Relaxed surfaces of Ir2P2AgCl (P4mm)

Miller indices refer to the conventional cell with roughly a = 3.9 Å, c = 8.8 Å. A slab's termination, or an adsorbate's site, needn't be the most stable one. Unless it was free, the lattice is the bulk crystal's, which may come from another functional.

A (001) slab (2 Ag, 2 Cl, 4 Ir and 4 P atoms), relaxed in r2SCAN with the first 5 atoms held:
12
Lattice="3.8625 0 0 0 3.8625 0 0 0 29.2973" pbc="T T F"
Ag 0 0 12.26
Cl 1.931 1.931 12.786
P 1.931 1.931 16.512
Ir 1.931 0 17.815
Ir 0 1.931 17.815
P 1.931 1.931 7.206
Ir 1.931 0 8.508
Ir 0 1.931 8.508
P 0 0 9.804
P 0 0 19.113
Ag 0 0 21.571
Cl 1.931 1.931 22.024
